Relaxed point defects in HfZr2N3 (P-3m1)

Each is one defect in a periodic cell, named by the atoms that it adds and removes. Nearby atoms may have rearranged, and its site needn't be the most stable one. Unless it was free, the lattice is the bulk crystal's, which may come from another functional.

Cr in place of one Hf atom (CrHf8N27Zr18, net moment 2 μB), relaxed in PBEsol:
54
Lattice="9.6192 0 0 -4.8096 8.3304 0 4.8096 2.7768 7.8616" pbc="T T T"
Cr 0 0 0
Hf 3.181 0 0
Hf 6.438 0 0
Hf -1.59 2.755 0
Hf 1.59 2.755 0
Hf 4.81 2.777 0.007
Hf -3.219 5.576 0
Hf 3.219 5.576 0
N 1.568 0.905 1.238
N 8.051 0.905 1.238
N 4.81 6.52 1.238
N 4.81 0.922 1.261
N 0 3.696 1.262
N 3.203 3.704 1.261
N 6.416 3.704 1.261
N -1.609 6.482 1.262
N 1.609 6.482 1.262
Zr 9.619 1.836 2.609
Zr 3.221 1.86 2.641
Zr 6.398 1.86 2.641
Zr 1.603 4.628 2.624
Zr 4.81 4.611 2.641
Zr 8.017 4.628 2.624
Zr 0 7.404 2.624
Zr 3.22 7.413 2.609
Zr 6.399 7.413 2.609
N 1.606 2.772 3.931
N 4.81 2.777 3.939
N 8.013 2.772 3.931
N 0 5.554 3.931
N 3.212 5.554 3.931
N 6.407 5.554 3.931
N -1.606 8.335 3.931
N 1.606 8.335 3.931
N 4.81 8.33 3.922
Zr 9.619 3.703 5.237
Zr 1.603 6.479 5.237
Zr 4.81 6.497 5.22
Zr 8.017 6.479 5.237
Zr 3.221 9.247 5.22
Zr 6.398 9.247 5.22
Zr 3.22 3.695 5.253
Zr 6.399 3.695 5.253
Zr 0 9.272 5.253
N 4.81 4.587 6.624
N 8.011 4.625 6.6
N 11.228 4.625 6.6
N 3.203 7.403 6.6
N 6.416 7.403 6.6
N 9.619 7.411 6.6
N 1.568 10.202 6.624
N 4.81 10.185 6.6
N 8.051 10.202 6.624
Hf 4.81 8.33 7.854
